Relaxed structures: amorphous Zr48La29Si23 oxide

A learned potential made each cell by melting and quenching, and DFT then relaxed it at 0 K.

A cell of the glass, with its volume free (La10O65Si8Zr17), relaxed in r2SCAN+rVV10:
100
Lattice="11.2376 0 0 0 11.2376 0 0 0 11.2376" pbc="T T T"
O 0.927 2.13 0.14
Zr 9.281 2.922 0.122
O 10.758 4.357 0.144
Zr 10.982 9.659 0.442
O 7.752 4.083 0.487
La 5.657 2.347 0.746
Zr 1.668 4.173 0.723
O 8.899 9.359 0.689
O 7.964 1.398 0.767
O 2.74 9.223 1
O 6.893 6.682 1.092
La 10.032 6.329 1.151
O 3.815 6.698 1.346
Zr 7.038 8.712 1.269
Si 0.466 1.696 1.64
O 3.541 3.698 1.597
O 0.464 0.085 1.878
O 10.156 2.137 1.871
O 1.047 5.673 1.862
Si 3.546 8.128 1.969
O 6.837 10.702 1.988
O 4.24 1.024 2.32
O 5.01 8.882 2.252
O 1.321 2.8 2.5
O 10.787 8.792 2.511
La 5.128 5.399 2.612
La 8.67 0.572 2.836
O 5.61 3.122 3.222
O 7.92 8.367 3.184
Zr 5.25 10.799 3.244
Zr 3.269 2.553 3.363
O 2.741 8.002 3.405
O 10.036 6.208 3.525
La 1.358 10.039 3.678
O 8.327 2.781 3.961
La 1.063 5.659 4.125
O 3.253 4.551 4.196
Zr 9.82 8.016 4.19
O 1.916 1.125 4.328
O 5.831 6.896 4.4
O 3.659 10.425 4.374
Si 6.96 8.031 4.471
O 6.54 0.59 4.569
O 6.164 9.414 4.806
Zr 6.336 2.627 5.064
O 10.069 10.036 5.124
Si 9.337 2.85 5.239
O 0.347 7.78 5.218
O 9.975 1.328 5.284
O 4.104 2.242 5.34
O 10.532 3.943 5.429
O 8.123 7.624 5.533
La 3.861 8.404 5.72
O 5.767 4.356 5.863
Zr 2.882 0.57 6.004
O 1.88 9.938 6.11
Si 9.835 11.234 6.237
Zr 3.699 4.399 6.319
O 8.215 3.04 6.396
O 1.598 4.556 6.378
Zr 6.444 10.663 6.55
O 4.086 6.29 6.614
Si 0.121 4.11 6.941
O 4.426 10.793 6.894
O 8.384 11.212 6.946
La 6.596 6.227 7.019
Zr 0.268 8.915 6.972
O 6.093 1.594 7.102
O 5.807 8.567 7.152
O 10.953 10.988 7.38
O 0.099 2.697 7.649
O 10.636 5.291 7.768
O 2.736 1.239 7.906
O 9.767 8.29 7.917
O 4.232 3.787 8.213
O 1.059 7.691 8.177
Zr 7.507 2.684 8.31
O 6.25 10.64 8.607
O 7.253 4.564 8.669
Zr 4.64 0.945 8.753
Zr 10.557 6.899 9.018
La 0.674 1.141 9.193
O 6.063 6.935 9.228
Zr 5.3 8.801 9.163
O 9.08 2.164 9.471
O 6.366 1.728 9.73
Si 3.942 3.856 9.811
O 3.437 8.33 9.77
O 4.027 10.701 10.115
O 2.533 4.554 10.199
O 8.892 6.321 10.189
La 8.055 11.032 10.189
O 3.881 2.258 10.255
O 1.393 10.178 10.305
Zr 6.998 5.656 10.496
Si 2.866 9.605 10.59
O 10.291 11.172 10.592
O 5.214 4.448 10.684
O 6.47 9.228 10.714
O 11.088 7.808 10.876

A cell of the glass, with its volume free (La10O65Si8Zr17), relaxed in r2SCAN+rVV10:
100
Lattice="11.0463 0 0 0 11.0463 0 0 0 11.0463" pbc="T T T"
O 10.434 6.967 0.068
O 2.975 4.289 0.317
La 6.385 9.26 0.456
O 6.17 2.423 0.574
O 8.217 5.654 0.574
O 5.635 5.921 0.653
Si 10.259 3.191 0.836
Zr 10.362 9.018 0.756
O 1.562 9.325 0.773
O 8.668 2.882 1.035
O 7.892 10.918 1.081
Zr 6.833 4.258 1.26
O 0.124 2.013 1.442
O 10.696 4.638 1.408
Zr 3.785 5.767 1.741
Zr 4.651 1.712 1.783
Zr 3.28 9.862 1.818
O 8.665 8.193 1.868
O 5.174 10.742 1.92
O 2.756 0.808 2.014
Zr 9.551 6.336 1.975
O 10.441 10.458 2.11
O 4.79 3.885 2.172
O 4.152 7.999 2.173
O 0.141 7.735 2.359
O 2.089 5.417 2.674
O 7.342 4.403 3.147
La 8.333 10.202 3.247
La 0.69 1.071 3.431
O 5.54 1.858 3.496
O 4.855 5.945 3.552
Si 0.384 8.388 3.83
O 1.48 9.674 3.809
O 9.897 5.685 3.926
Zr 4.995 7.909 4.002
O 6.902 8.293 4.1
Zr 0.938 5.186 4.235
Zr 5.351 3.976 4.299
O 3.946 9.754 4.42
O 9.539 0.993 4.547
O 0.444 3.229 4.45
O 10.02 8.787 4.506
O 1.231 7.281 4.646
La 8.905 3.462 4.73
O 3.909 3.033 5.233
Si 2.484 10.005 5.166
O 2.373 0.557 5.391
O 6.705 2.985 5.522
O 7.406 10.962 5.451
La 5.168 0.859 5.568
O 3.914 7.306 5.652
La 8.577 7.42 5.762
O 2.086 5.128 5.917
Si 8.824 0.512 5.975
O 5.719 5.341 6.071
O 2.058 9.081 6.396
O 8.631 5.085 6.616
O 10.914 6.364 6.557
La 2.071 2.815 6.712
Si 4.973 6.618 6.664
Zr 1.926 7.05 6.704
O 8.704 1.895 6.84
O 9.744 10.514 6.796
O 6.156 7.778 6.881
O 10.779 3.733 7.126
Si 10.114 5.2 7.319
O 4.916 10.073 7.562
O 4.636 1.793 7.759
La 6.546 3.679 7.773
O 4.02 6.4 7.946
O 9.171 7.75 8.024
Si 6.081 9.031 7.985
O 7.466 9.795 8.062
O 0.607 1.475 8.304
Zr 9.894 2.361 8.494
Zr 9.426 9.711 8.628
O 1.531 7.299 8.692
O 2.317 3.737 8.948
O 10.003 5.356 8.935
Zr 4.387 0.35 9.113
O 6.934 5.877 9.097
O 2.523 10.578 9.073
O 8.015 2.844 9.332
O 5.677 8.265 9.39
O 4.872 4.166 9.543
O 9.392 0.597 9.655
Zr 5.021 6.273 9.797
Zr 8.684 6.715 9.769
O 0.11 9.576 9.865
Si 3.482 3.471 10.044
Zr 2.216 8.793 9.958
O 6.173 0.183 10.05
O 10.744 3.131 10.307
La 1.053 5.414 10.339
O 8.608 8.732 10.378
La 1.039 0.892 10.45
O 3.581 1.875 10.465
Zr 7.719 1.321 10.764
O 3.212 6.89 10.791
O 3.94 9.711 10.946

A cell of the glass, with its volume free (La10O63Si8Zr16), relaxed in r2SCAN+rVV10:
97
Lattice="11.029 0 0 0 11.029 0 0 0 11.029" pbc="T T T"
O 9.414 5.597 0.109
O 10.868 0.279 0.156
O 4.928 0.839 0.24
Si 3.397 1.365 0.242
O 3.516 3.004 0.237
O 7.257 10.49 0.224
Zr 4.997 4.598 0.312
O 6.102 8.082 0.349
Zr 8.238 3.751 0.427
O 3.248 9.043 0.388
O 8.959 8.055 0.644
Zr 1.362 9.895 0.624
O 3.502 5.92 0.705
O 0.777 7.881 1.04
O 8.551 1.794 1.196
Zr 6.654 1.044 1.291
O 2.516 0.759 1.449
O 6.144 3.123 1.512
La 1.789 4.216 1.693
Zr 7.542 8.99 1.679
Zr 10.266 6.885 1.8
Zr 10.13 0.782 1.965
O 5.544 5.539 2.137
La 4.323 7.607 2.171
O 5.793 10.375 2.424
O 8.429 4.189 2.463
O 0.357 2.33 2.559
O 10.888 5.079 2.633
O 8.84 10.299 2.63
O 0.632 10.491 2.595
O 6.434 8.032 3.239
Zr 6.51 4.278 3.308
O 8.882 7.556 3.251
O 2.712 5.807 3.416
Zr 2.051 1.109 3.479
O 0.496 7.573 3.648
O 6.622 1.201 3.738
O 2.645 3.034 3.668
O 9.383 1.547 3.824
O 3.926 0.454 3.91
Zr 9.952 3.676 3.887
Si 5.462 10.981 3.929
Si 7.555 7.401 4.247
Si 1.863 6.977 4.269
O 3.028 8.113 4.401
La 10.292 9.503 4.475
O 5.131 3.811 4.645
O 7.077 5.891 4.587
Si 7.997 1.476 4.664
O 7.869 3.094 4.898
Zr 3.331 4.458 5.023
O 1.156 0.181 5.055
O 9.583 5.143 5.283
O 5.743 10.151 5.28
O 0.094 2.942 5.437
O 7.868 8.348 5.523
O 1.564 6.056 5.611
O 8.19 0.322 5.752
O 10.466 8.022 6.294
O 2.472 3.23 6.45
La 3.922 8.986 6.474
O 4.233 5.407 6.644
Zr 10.701 6.087 6.585
Si 0.871 3.108 6.809
La 7.423 4.583 6.76
Zr 1.487 0.112 6.999
Zr 7.403 9.829 6.966
O 3.449 0.318 7.235
O 1.679 9.175 7.22
O 10.532 10.732 7.554
O 0.448 4.407 7.665
O 0.876 1.923 7.931
O 5.814 2.749 7.853
O 5.82 9.146 7.894
O 8.402 2.677 7.952
O 9.092 5.643 8.088
Si 4.66 5.958 8.112
O 6.265 6.179 8.114
Zr 10.776 8.803 8.193
O 7.161 0.398 8.401
La 3.622 2.48 8.38
O 3.877 7.368 8.413
O 8.691 8.917 8.38
Si 7.051 2.018 8.587
O 0.24 6.824 8.648
La 9.7 1.024 9.294
O 4.236 4.876 9.29
Zr 10.55 4.901 9.533
La 7.787 7.058 9.756
O 0.877 9.254 9.819
O 2.788 0.808 9.896
La 2.21 7.08 10.062
La 5.202 9.796 10.063
O 7.12 2.252 10.215
O 9.861 3.169 10.284
O 1.137 5.05 10.625
O 6.831 5.003 10.646

A cell of the glass, with its volume free (La10O65Si8Zr17), relaxed in r2SCAN+rVV10:
100
Lattice="11.1788 0 0 0 11.1788 0 0 0 11.1788" pbc="T T T"
O 5.336 6.536 0.344
O 1.336 10.816 0.302
O 1.651 2.901 0.442
O 10.4 5.913 0.381
O 10.268 9.323 0.389
Zr 9.127 7.603 0.721
La 3.937 10.894 0.733
O 4.41 2.104 0.917
O 1.399 8.357 0.994
O 8.242 0.258 1.218
O 7.826 5.912 1.193
Zr 1.016 6.357 1.25
O 10.696 1.353 1.52
O 5.85 4.212 1.547
Si 6.198 5.831 1.505
O 8.982 3.503 1.634
O 5.409 9.67 1.888
Si 4.582 3.29 1.997
Si 1.72 3.394 1.973
O 3.182 4.174 1.989
O 8.077 8.608 2.014
O 0.522 4.461 2.219
O 10.306 7.091 2.506
Zr 8.963 1.689 2.594
Zr 9.527 5.033 2.832
Zr 7.023 9.982 2.908
La 0.572 10.854 2.864
O 1.737 2.135 2.99
O 5.815 6.373 2.993
O 2.966 10.448 3.116
O 1.846 6.599 3.162
O 7.179 0.867 3.387
La 3.99 8.004 3.482
O 4.69 2.836 3.572
O 9.837 0.397 3.895
O 8.294 6.142 4.041
O 8.882 3.265 4.191
Si 1.277 5.71 4.431
O 10.833 5.483 4.456
Zr 9.758 7.656 4.519
O 5.824 9.255 4.45
O 2.169 4.364 4.628
Zr 2.915 2.434 4.702
O 8.351 9.15 4.746
Si 3.09 10.733 4.748
O 10.997 9.298 4.769
O 1.769 0.547 5.045
Zr 6.415 5.928 5.037
O 4.26 0.645 5.091
La 6.29 1.851 5.151
O 4.594 6.699 5.277
O 3.019 9.264 5.378
O 1.607 6.601 5.749
Zr 9.482 10.715 5.756
O 5.571 4.3 5.964
Zr 9.295 3.384 6.183
O 9.923 1.452 6.286
Zr 6.71 9.175 6.264
O 7.473 11.16 6.261
O 10.054 7.288 6.466
O 2.88 2.724 6.628
O 8.114 5.049 6.58
O 6.883 7.164 6.615
La 3.251 5.341 6.812
La 1.14 8.57 6.917
O 11.121 3.657 7.042
O 7.577 2.644 7.15
La 0.991 1.252 7.311
O 10.607 10.342 7.441
O 8.381 8.974 7.627
O 5.447 9.886 7.616
O 2.261 10.496 7.691
Zr 6.379 4.289 7.891
Zr 8.656 6.743 7.859
O 3.187 7.685 8.247
Si 0.153 4.31 8.54
La 6.505 0.755 8.561
O 5.43 2.761 8.73
O 1.726 4.604 8.693
O 10.184 5.451 8.678
Zr 3.765 9.745 8.662
O 4.608 5.284 8.8
O 7.475 5.41 9.116
Zr 9.606 9.586 9.156
O 1.849 1.504 9.435
O 0.523 9.009 9.531
O 10.805 3.135 9.625
O 4.474 0.22 9.688
O 8.982 7.716 9.791
La 3.438 3.112 9.862
O 7.829 10.476 9.952
O 10.011 0.367 10.121
Zr 3.887 6.845 10.083
O 7.917 1.935 10.323
O 3.818 8.854 10.529
La 8.842 4.246 10.579
Si 8.497 0.516 10.829
Zr 0.416 1.529 10.81
O 2.436 5.979 11.075
Si 0.675 9.345 11.111

A cell of the glass, with its volume free (La10O65Si8Zr17), relaxed in r2SCAN+rVV10:
100
Lattice="11.0391 0 0 0 11.0391 0 0 0 11.0391" pbc="T T T"
La 10.374 10.204 0.035
O 8.016 0.429 0.077
O 1.831 9.258 0.066
O 5.767 5.442 0.245
O 8.695 5.9 0.2
La 6.242 9.536 0.529
O 10.138 1.809 0.64
O 10.677 7.951 0.638
La 0.481 3.774 0.794
O 7.683 3.009 0.944
Si 8.582 1.641 1.066
Si 3.592 1.364 1.204
O 3.909 10.815 1.197
Zr 4.278 5.9 1.519
O 8.226 8.851 1.585
O 2.584 4.643 1.655
O 4.685 2.375 1.81
Zr 9.259 7.134 1.839
O 2.416 7.306 1.938
O 2.217 1.832 2.025
O 10.989 5.88 2.095
O 5.094 7.666 2.232
O 0.042 10.491 2.208
La 2.186 9.734 2.405
O 8.396 1.121 2.594
O 5.899 10.003 2.838
O 10.448 3.456 2.904
O 8.46 5.413 2.998
O 4.915 4.712 3.134
La 6.524 2.717 3.343
Zr 3.183 3.394 3.289
Zr 1.329 6.418 3.361
Si 5.136 8.732 3.474
La 10.925 1.241 3.617
Si 9.582 4.497 3.774
O 9.221 7.73 3.934
La 8.024 9.939 3.89
O 3.761 9.009 4.277
O 4.179 2.09 4.446
O 2.41 5.091 4.362
O 0.893 8.099 4.419
O 1.903 0.022 4.476
O 6.627 0.93 4.709
O 1.618 2.637 4.691
O 10.685 5.393 4.704
O 6.085 8.189 4.686
O 8.624 3.665 4.799
La 6.986 6.049 4.976
O 9.537 0.151 5.141
Zr 10.135 7.412 5.714
Zr 1.649 9.599 5.82
Zr 3.001 1.433 5.925
O 6.243 4.174 6.045
Zr 1.2 4.265 5.951
Si 6.22 0.822 6.248
O 8.6 8.878 6.281
O 2.785 7.913 6.444
Zr 4.751 8.747 6.508
O 8.696 6.258 6.572
O 5.958 10.302 6.601
O 2.964 3.537 6.66
O 3.275 10.459 6.727
O 0.667 0.399 6.794
O 11.024 8.958 6.813
O 5.036 1.784 6.866
O 1.031 6.099 6.884
O 10.917 3.23 7.008
Zr 9.668 10.599 7.003
O 7.592 1.131 7.074
O 6.133 7.312 7.148
La 8.524 3.472 7.205
Zr 4.818 3.975 7.433
Si 2.305 6.849 7.591
O 3.65 5.894 7.807
Zr 7.88 7.969 8.07
O 2.699 1.531 8.2
Zr 0.461 1.659 8.41
O 9.57 1.208 8.457
O 4.369 8.55 8.524
O 6.225 5.094 8.678
O 8.418 9.898 8.683
O 1.791 7.621 8.91
O 9.49 7.216 9.013
Zr 7.329 0.678 9.141
O 7.124 2.68 9.245
O 4.166 3.573 9.323
O 9.085 4.54 9.277
Zr 5.087 6.729 9.284
La 3.11 10.347 9.393
Si 2.948 2.577 9.451
O 0.804 0.095 9.583
O 1.43 3.12 9.678
O 5.657 10.9 9.725
O 6.696 7.841 9.808
Si 9.722 5.914 9.917
O 0.232 5.681 10.337
Zr 7.234 4.339 10.422
O 3.29 1.559 10.657
O 3.593 6.726 10.72
Zr 1.546 7.317 10.913

A cell of the glass, with its volume free (La10O63Si8Zr16), relaxed in r2SCAN+rVV10:
97
Lattice="10.986 0 0 0 10.986 0 0 0 10.986" pbc="T T T"
Si 10.811 1.749 0.047
Zr 0.512 4.923 0.032
O 6.982 5.004 0.161
O 7.373 10.183 0.195
O 2.173 3.629 0.253
O 4.796 9.832 0.343
Zr 0.844 8.848 0.408
O 9.807 9.257 0.365
Si 8.905 10.545 0.68
O 4.999 3.113 0.849
O 9.621 5.068 0.806
O 2.537 7.627 0.851
Si 6.076 10.233 1.239
O 1.773 10.336 1.399
O 10.789 2.218 1.567
O 4.201 5.419 1.605
O 5.746 0.785 1.653
O 7.68 2.593 1.659
Si 6.083 2.381 1.85
Zr 3.05 3.788 2.01
O 1.384 5.391 2
O 8.097 7.185 1.953
O 2.97 1.709 2.244
Si 1.786 6.997 2.161
O 0.391 7.851 2.152
O 8.906 10.869 2.258
Zr 8.769 5.321 2.633
O 6.322 9.44 2.605
La 5.346 7.122 2.892
Zr 9.466 1.785 3.088
O 6.858 5.016 3.122
Zr 2.013 0.182 3.196
O 5.522 2.584 3.383
O 2.582 7.141 3.567
O 9.679 3.713 3.781
La 8.747 8.574 3.755
O 0.095 0.886 3.915
O 2.472 3.738 4.004
O 9.727 6.418 4.022
O 3.577 10.067 4.002
O 6.82 7.57 4.474
O 1.055 9.668 4.472
La 5.631 0.316 4.644
O 8.096 1.641 4.657
Zr 6.011 4.132 4.657
O 4.75 5.57 4.724
La 0.556 5.203 4.888
Zr 2.59 8.498 5.164
O 2.467 1.356 5.282
Si 2.861 2.934 5.381
O 7.109 10.02 5.822
Zr 0.552 0.108 5.93
O 4.429 3.168 5.91
O 4.415 8.043 5.862
Zr 8.974 2.774 6.125
O 7.388 4.207 6.134
O 10.792 1.957 6.297
O 8.507 7.766 6.298
Zr 6.35 8.206 6.349
O 1.854 6.79 6.368
O 2.078 3.875 6.468
O 9.981 4.568 6.53
O 10.045 9.86 6.57
O 5.69 1.026 6.844
O 2.102 9.558 6.87
La 4.018 5.742 6.97
Zr 8.423 5.797 7.112
O 6.418 6.411 7.284
Si 9.481 8.57 7.363
O 10.398 7.252 7.639
O 8.452 2.169 7.931
O 1.025 0.415 7.954
Zr 4.999 2.455 8.077
La 7.354 0.024 8.17
La 1.06 2.741 8.277
O 5.791 9.116 8.288
Si 1.882 10.11 8.386
Zr 1.217 6.956 8.511
O 8.625 8.926 8.675
O 3.265 2.03 8.77
O 3.281 7.223 8.814
O 4.979 4.42 8.854
O 1.253 5.048 9.035
O 8.582 5.381 8.988
O 1.004 9.009 9.232
O 3.219 10.223 9.276
O 6.154 1.702 9.508
Zr 4.542 8.575 9.663
La 8.081 3.268 10.117
O 10.531 3.131 10.154
O 1.099 1.048 10.422
O 0.23 6.896 10.455
La 8.368 7.125 10.634
O 5.631 7.189 10.685
O 9.398 0.857 10.763
Zr 5.137 5.204 10.763
La 3.415 1.018 10.964
